Relaxed structures: Pm-3m LiTl(100) on P21/m In6S7(001)

6 cells of LiTl(100) on 2 of In6S7(001), with [01-2] along [010]; the film is strained by +4.7% and −4.0% in the plane and −0.2% along its normal. The learned potential PET-MAD placed the film on the substrate, for up to three pairs of terminations. DFT then relaxed up to 6 Å on each side of the interface, with the rest of the substrate held and the rest of the film rigid, and the same atoms of each slab alone.

The interface (48 In, 24 Li, 56 S and 24 Tl atoms), relaxed in r2SCAN+rVV10:
152
Lattice="-7.7715 0 0 -3.8858 -9.1297 0 0 0 60.48" pbc="T T F"
S -8.749 -7.086 6.77
S -4.863 -7.086 6.77
In -10.692 -8.528 7.798
In -6.806 -8.528 7.798
S -4.864 -1.125 7.996
S -0.978 -1.125 7.996
In -8.746 -5.742 8.901
In -4.861 -5.742 8.901
In -8.747 -3.058 9.611
In -4.861 -3.058 9.611
S -10.689 -7.07 9.918
S -6.803 -7.07 9.918
S -6.805 -2.307 11.086
S -2.919 -2.307 11.086
In -8.732 -8.938 11.458
In -4.846 -8.938 11.458
S -8.743 -5.166 12.465
S -4.857 -5.166 12.465
In -6.8 -3.714 13.305
In -2.914 -3.714 13.305
S -10.686 -8.105 13.535
S -6.8 -8.105 13.535
In -8.743 -6.649 14.531
In -4.857 -6.649 14.531
S -4.857 -2.123 14.514
S -0.971 -2.123 14.514
S -6.8 -4.981 15.609
S -2.914 -4.981 15.609
In -6.8 -0.454 15.593
In -2.914 -0.454 15.593
S -8.743 -8.128 16.588
S -4.857 -8.128 16.588
In -8.743 -3.39 16.819
In -4.857 -3.39 16.819
S -6.8 -1.938 17.658
S -2.914 -1.938 17.658
In -10.686 -7.599 18.854
In -6.8 -7.599 18.854
S -8.743 -4.956 18.887
S -4.857 -4.956 18.887
In -6.8 -4.116 20.302
In -2.914 -4.116 20.302
S -4.857 -0.156 20.525
S -0.971 -0.156 20.525
In -6.8 -1.598 21.432
In -2.914 -1.598 21.432
S -6.8 -6.145 21.954
S -2.914 -6.145 21.954
In -8.743 -7.828 22.698
In -4.857 -7.828 22.698
S -8.743 -3.303 23.386
S -4.857 -3.303 23.386
S -6.8 -0.248 23.58
S -2.914 -0.248 23.58
In -6.8 -4.854 24.267
In -2.914 -4.854 24.267
S -8.743 -6.536 25.011
S -4.857 -6.536 25.011
In -4.857 -1.954 25.533
In -0.971 -1.954 25.533
S -6.8 -3.396 26.44
S -2.914 -3.396 26.44
In -8.743 -8.565 26.663
In -4.857 -8.565 26.663
S -10.686 -7.726 28.078
S -6.8 -7.726 28.078
In -8.743 -5.082 28.111
In -4.857 -5.082 28.111
S -4.857 -1.614 29.307
S -0.971 -1.614 29.307
In -6.8 -0.162 30.147
In -2.914 -0.162 30.147
S -6.8 -4.553 30.377
S -2.914 -4.553 30.377
S -8.743 -7.7 31.356
S -4.857 -7.7 31.356
In -8.743 -3.097 31.373
In -4.857 -3.097 31.373
In -6.8 -6.032 32.435
In -2.914 -6.032 32.435
S -6.8 -1.429 32.451
S -2.914 -1.429 32.451
S -8.743 -4.576 33.43
S -4.857 -4.576 33.43
In -8.743 -8.967 33.661
In -4.857 -8.967 33.661
S -10.686 -7.516 34.5
S -6.8 -7.516 34.5
In -6.811 -4.033 35.669
In -2.936 -4.006 35.654
S -4.825 -1.422 35.716
S -1.038 -1.446 35.692
In -6.839 -0.583 37.033
In -2.922 -0.463 37.13
S -8.734 -5.593 37.564
S -4.724 -5.568 37.663
In -10.611 -7.201 38.13
In -6.72 -7.019 38.179
S -6.898 -2.371 38.87
S -3.031 -1.987 39.21
In -8.825 -3.916 39.691
In -4.867 -3.817 39.752
S -10.283 -7.965 40.509
Li -7.987 -9.117 40.595
S -6.718 -7.056 40.684
Li -7.15 -1.065 40.867
Li -4.565 -7.491 41.547
Li -8.93 -6.282 41.458
Li -2.836 -2.855 41.664
Li -6.151 -5.049 41.887
Tl -5.305 -2.322 43.153
Tl -1.592 -0.735 43.301
Tl -8.345 -3.829 43.528
Tl -3.665 -5.38 43.56
Tl -10.206 -8.421 43.731
Tl -7.106 -7.11 43.784
Li -6.018 -4.608 45.222
Li -2.842 -3.041 45.199
Li -4.736 -7.68 45.333
Li -4.056 -0.235 45.303
Li -9.295 -6.107 45.379
Li -7.321 -1.627 45.356
Tl -10.243 -8.443 46.989
Tl -7.005 -6.921 46.989
Tl -3.767 -5.4 46.989
Tl -8.3 -3.878 46.989
Tl -5.062 -2.357 46.989
Tl -1.824 -0.835 46.989
Li -4.738 -7.682 48.7
Li -9.271 -6.161 48.7
Li -6.033 -4.639 48.7
Li -2.795 -3.117 48.7
Li -7.329 -1.596 48.7
Li -4.09 -0.074 48.7
Tl -10.25 -8.447 50.401
Tl -7.012 -6.925 50.401
Tl -3.774 -5.404 50.401
Tl -8.307 -3.882 50.401
Tl -5.069 -2.36 50.401
Tl -1.831 -0.839 50.401
Li -4.741 -7.688 51.961
Li -9.275 -6.166 51.961
Li -6.037 -4.645 51.961
Li -2.798 -3.123 51.961
Li -7.332 -1.601 51.961
Li -4.094 -0.08 51.961
Tl -10.248 -8.457 53.832
Tl -7.01 -6.935 53.832
Tl -3.772 -5.414 53.832
Tl -8.306 -3.892 53.832
Tl -5.067 -2.37 53.832
Tl -1.829 -0.849 53.832

The strained slab of Pm-3m LiTl(100) alone (24 Li and 24 Tl atoms), relaxed in r2SCAN+rVV10:
48
Lattice="-7.7715 0 0 -3.8858 -9.1297 0 0 0 25.6" pbc="T T F"
Li -4.747 -7.681 6.97
Li -9.28 -6.159 6.97
Li -6.042 -4.637 6.97
Li -2.804 -3.116 6.97
Li -7.337 -1.594 6.97
Li -4.099 -0.072 6.97
Tl -10.25 -8.439 8.429
Tl -7.011 -6.918 8.429
Tl -3.773 -5.396 8.429
Tl -8.307 -3.875 8.429
Tl -5.069 -2.353 8.429
Tl -1.831 -0.831 8.429
Li -4.74 -7.676 10.137
Li -9.273 -6.154 10.137
Li -6.035 -4.633 10.137
Li -2.797 -3.111 10.137
Li -7.33 -1.59 10.137
Li -4.092 -0.068 10.137
Tl -10.242 -8.437 11.787
Tl -7.004 -6.915 11.787
Tl -3.766 -5.393 11.787
Tl -8.3 -3.872 11.787
Tl -5.061 -2.35 11.787
Tl -1.823 -0.829 11.787
Li -4.738 -7.676 13.498
Li -9.271 -6.154 13.498
Li -6.033 -4.633 13.498
Li -2.795 -3.111 13.498
Li -7.328 -1.589 13.498
Li -4.09 -0.068 13.498
Tl -10.25 -8.44 15.199
Tl -7.012 -6.919 15.199
Tl -3.774 -5.397 15.199
Tl -8.307 -3.875 15.199
Tl -5.069 -2.354 15.199
Tl -1.831 -0.832 15.199
Li -4.741 -7.681 16.759
Li -9.274 -6.16 16.759
Li -6.036 -4.638 16.759
Li -2.798 -3.117 16.759
Li -7.332 -1.595 16.759
Li -4.093 -0.073 16.759
Tl -10.248 -8.45 18.63
Tl -7.01 -6.929 18.63
Tl -3.772 -5.407 18.63
Tl -8.305 -3.886 18.63
Tl -5.067 -2.364 18.63
Tl -1.829 -0.842 18.63

The interface (48 In, 24 Li, 56 S and 24 Tl atoms), relaxed in r2SCAN+rVV10:
152
Lattice="-7.7715 0 0 -3.8858 -9.1297 0 0 0 60.48" pbc="T T F"
S -8.749 -7.086 6.65
S -4.863 -7.086 6.65
In -10.692 -8.528 7.678
In -6.806 -8.528 7.678
S -4.864 -1.125 7.876
S -0.978 -1.125 7.876
In -8.746 -5.742 8.782
In -4.861 -5.742 8.782
In -8.747 -3.058 9.492
In -4.861 -3.058 9.492
S -10.689 -7.07 9.799
S -6.803 -7.07 9.799
S -6.805 -2.307 10.966
S -2.919 -2.307 10.966
In -8.732 -8.938 11.338
In -4.846 -8.938 11.338
S -8.743 -5.166 12.346
S -4.857 -5.166 12.346
In -6.8 -3.714 13.185
In -2.914 -3.714 13.185
S -10.686 -8.105 13.415
S -6.8 -8.105 13.415
In -8.743 -6.649 14.411
In -4.857 -6.649 14.411
S -4.857 -2.123 14.394
S -0.971 -2.123 14.394
S -6.8 -4.981 15.489
S -2.914 -4.981 15.489
In -6.8 -0.454 15.473
In -2.914 -0.454 15.473
S -8.743 -8.128 16.468
S -4.857 -8.128 16.468
In -8.743 -3.39 16.699
In -4.857 -3.39 16.699
S -6.8 -1.938 17.538
S -2.914 -1.938 17.538
In -10.686 -7.599 18.735
In -6.8 -7.599 18.735
S -8.743 -4.956 18.767
S -4.857 -4.956 18.767
In -6.8 -4.116 20.182
In -2.914 -4.116 20.182
S -4.857 -0.156 20.405
S -0.971 -0.156 20.405
In -6.8 -1.598 21.312
In -2.914 -1.598 21.312
S -6.8 -6.145 21.835
S -2.914 -6.145 21.835
In -8.743 -7.828 22.578
In -4.857 -7.828 22.578
S -8.743 -3.303 23.266
S -4.857 -3.303 23.266
S -6.8 -0.248 23.46
S -2.914 -0.248 23.46
In -6.8 -4.854 24.148
In -2.914 -4.854 24.148
S -8.743 -6.536 24.891
S -4.857 -6.536 24.891
In -4.857 -1.954 25.414
In -0.971 -1.954 25.414
S -6.8 -3.396 26.32
S -2.914 -3.396 26.32
In -8.743 -8.565 26.544
In -4.857 -8.565 26.544
S -10.686 -7.726 27.959
S -6.8 -7.726 27.959
In -8.743 -5.082 27.991
In -4.857 -5.082 27.991
S -4.857 -1.614 29.188
S -0.971 -1.614 29.188
In -6.8 -0.162 30.027
In -2.914 -0.162 30.027
S -6.8 -4.553 30.257
S -2.914 -4.553 30.257
S -8.743 -7.7 31.236
S -4.857 -7.7 31.236
In -8.743 -3.097 31.253
In -4.857 -3.097 31.253
In -6.8 -6.032 32.315
In -2.914 -6.032 32.315
S -6.8 -1.429 32.331
S -2.914 -1.429 32.331
S -8.743 -4.576 33.311
S -4.857 -4.576 33.311
In -8.743 -8.967 33.541
In -4.857 -8.967 33.541
S -10.686 -7.516 34.38
S -6.8 -7.516 34.38
In -2.929 -3.962 35.507
In -6.79 -3.942 35.527
S -4.865 -1.399 35.593
S -0.985 -1.413 35.59
In -6.818 -0.626 37.04
In -2.924 -0.679 37.084
S -8.746 -5.661 37.193
S -4.862 -5.624 37.258
In -6.794 -7.16 37.855
In -10.701 -7.145 37.909
S -6.743 -2.476 38.745
S -2.944 -2.465 38.872
In -8.723 -4.062 39.286
In -4.783 -4.293 39.577
S -6.806 -6.572 40.28
S -2.915 -6.404 40.277
Tl -7.068 -1.153 41.298
Tl -8.579 -8.044 41.731
Tl -2.535 -1.705 41.849
Tl -4.777 -7.467 41.888
Tl -8.604 -4.587 42.117
Tl -5.321 -3.492 42.337
Li -6.462 -5.753 43.932
Li -4.585 -0.985 43.876
Li -9.652 -6.93 44.091
Li -3.092 -4.111 44.052
Li -7.654 -2.51 44.054
Li -5.149 -8.712 44.215
Tl -7.442 -7.944 45.708
Tl -4.151 -6.324 45.71
Tl -5.415 -3.318 45.704
Tl -2.254 -1.821 45.668
Tl -6.704 -0.237 45.72
Tl -8.611 -4.81 45.795
Li -5.105 -8.641 47.455
Li -9.639 -7.119 47.455
Li -6.401 -5.598 47.455
Li -3.163 -4.076 47.455
Li -7.696 -2.554 47.455
Li -4.458 -1.033 47.455
Tl -7.372 -7.88 49.166
Tl -4.134 -6.358 49.166
Tl -8.667 -4.837 49.166
Tl -5.429 -3.315 49.166
Tl -2.191 -1.794 49.166
Tl -6.724 -0.272 49.166
Li -5.106 -8.639 50.819
Li -9.64 -7.118 50.819
Li -6.402 -5.596 50.819
Li -3.163 -4.075 50.819
Li -7.697 -2.553 50.819
Li -4.459 -1.031 50.819
Tl -7.379 -7.883 52.526
Tl -4.141 -6.361 52.526
Tl -8.674 -4.84 52.526
Tl -5.436 -3.318 52.526
Tl -2.198 -1.796 52.526
Tl -6.731 -0.275 52.526
Li -5.114 -8.646 53.986
Li -9.648 -7.124 53.986
Li -6.409 -5.603 53.986
Li -3.171 -4.081 53.986
Li -7.705 -2.559 53.986
Li -4.466 -1.038 53.986

The strained slab of Pm-3m LiTl(100) alone (24 Li and 24 Tl atoms), relaxed in r2SCAN+rVV10:
48
Lattice="-7.7715 0 0 -3.8858 -9.1297 0 0 0 25.6" pbc="T T F"
Tl -7.408 -7.896 6.97
Tl -4.187 -6.386 6.962
Tl -8.696 -4.85 6.959
Tl -5.463 -3.329 6.97
Tl -2.224 -1.807 6.965
Tl -6.757 -0.288 6.962
Li -9.674 -7.125 8.839
Li -3.198 -4.09 8.835
Li -7.729 -2.561 8.848
Li -4.49 -1.04 8.845
Li -5.143 -8.653 8.851
Li -6.434 -5.602 8.851
Tl -7.41 -7.882 10.411
Tl -4.167 -6.363 10.409
Tl -8.705 -4.841 10.408
Tl -5.461 -3.319 10.412
Tl -2.229 -1.802 10.41
Tl -6.756 -0.275 10.41
Li -5.136 -8.643 12.11
Li -9.669 -7.121 12.11
Li -6.431 -5.599 12.11
Li -3.193 -4.078 12.11
Li -7.727 -2.556 12.11
Li -4.488 -1.034 12.11
Tl -7.403 -7.882 13.821
Tl -4.165 -6.36 13.821
Tl -8.698 -4.838 13.821
Tl -5.46 -3.317 13.821
Tl -2.222 -1.795 13.821
Tl -6.755 -0.274 13.821
Li -5.137 -8.641 15.474
Li -9.67 -7.12 15.474
Li -6.432 -5.598 15.474
Li -3.194 -4.076 15.474
Li -7.728 -2.555 15.474
Li -4.489 -1.033 15.474
Tl -7.409 -7.885 17.181
Tl -4.171 -6.363 17.181
Tl -8.705 -4.841 17.181
Tl -5.466 -3.32 17.181
Tl -2.228 -1.798 17.181
Tl -6.762 -0.277 17.181
Li -5.145 -8.648 18.641
Li -9.678 -7.126 18.641
Li -6.44 -5.604 18.641
Li -3.202 -4.083 18.641
Li -7.735 -2.561 18.641
Li -4.497 -1.04 18.641
